Relaxed crystal structures

NaLi4TaO5 (C2/m), relaxed in r2SCAN:
{"group": "C2/m", "cell": {"a": 9.862, "b": 3.965, "c": 6.149, "beta": 108.59}, "sites": [["Na", "2a", 0, 0, 0], ["Li", "4i", 0.2856, 0, 0.1661], ["Li", "4i", 0.3037, 0, 0.6297], ["Ta", "2c", 0, 0, 0.5], ["O", "2d", 0, 0.5, 0.5], ["O", "4i", 0.1489, 0, 0.345], ["O", "4i", 0.1586, 0, 0.8026]]}

LiO2 (Pnnm), relaxed in r2SCAN:
{"group": "Pnnm", "cell": {"a": 4.051, "b": 4.837, "c": 2.742}, "sites": [["Li", "2a", 0, 0, 0], ["O", "4g", 0.1218, 0.4087, 0]]}

NaO2 (Immm), relaxed in r2SCAN:
{"group": "Immm", "cell": {"a": 3.857, "b": 4.259, "c": 4.663}, "sites": [["Na", "2a", 0, 0, 0], ["O", "4h", 0, 0.1567, 0.5]]}

NaTaO3 (R-3), no spin, relaxed in r2SCAN:
{"group": "R-3", "cell": {"a": 5.335, "c": 15.608}, "sites": [["Na", "6c", 0, 0, 0.3586], ["Ta", "6c", 0, 0, 0.152], ["O", "18f", 0.3219, 0.0526, 0.2384]]}

NaLiTa2O6 (P-31m), relaxed in r2SCAN:
{"group": "P-31m", "cell": {"a": 5.254, "c": 5.434}, "sites": [["Na", "1a", 0, 0, 0], ["Li", "1b", 0, 0, 0.5], ["Ta", "2d", "1/3", "2/3", 0.5], ["O", "6k", 0.3532, 0, 0.3098]]}

NaLiTa2O6 (R3), no spin, relaxed in r2SCAN:
{"group": "R3", "cell": {"a": 5.284, "c": 14.883}, "sites": [["Na", "3a", 0, 0, 0.358], ["Li", "3a", 0, 0, 0.6393], ["Ta", "3a", 0, 0, 0.1478], ["Ta", "3a", 0, 0, 0.8478], ["O", "9b", 0.3215, 0.0302, 0.2375], ["O", "9b", 0.6815, 0.944, 0.7549]]}
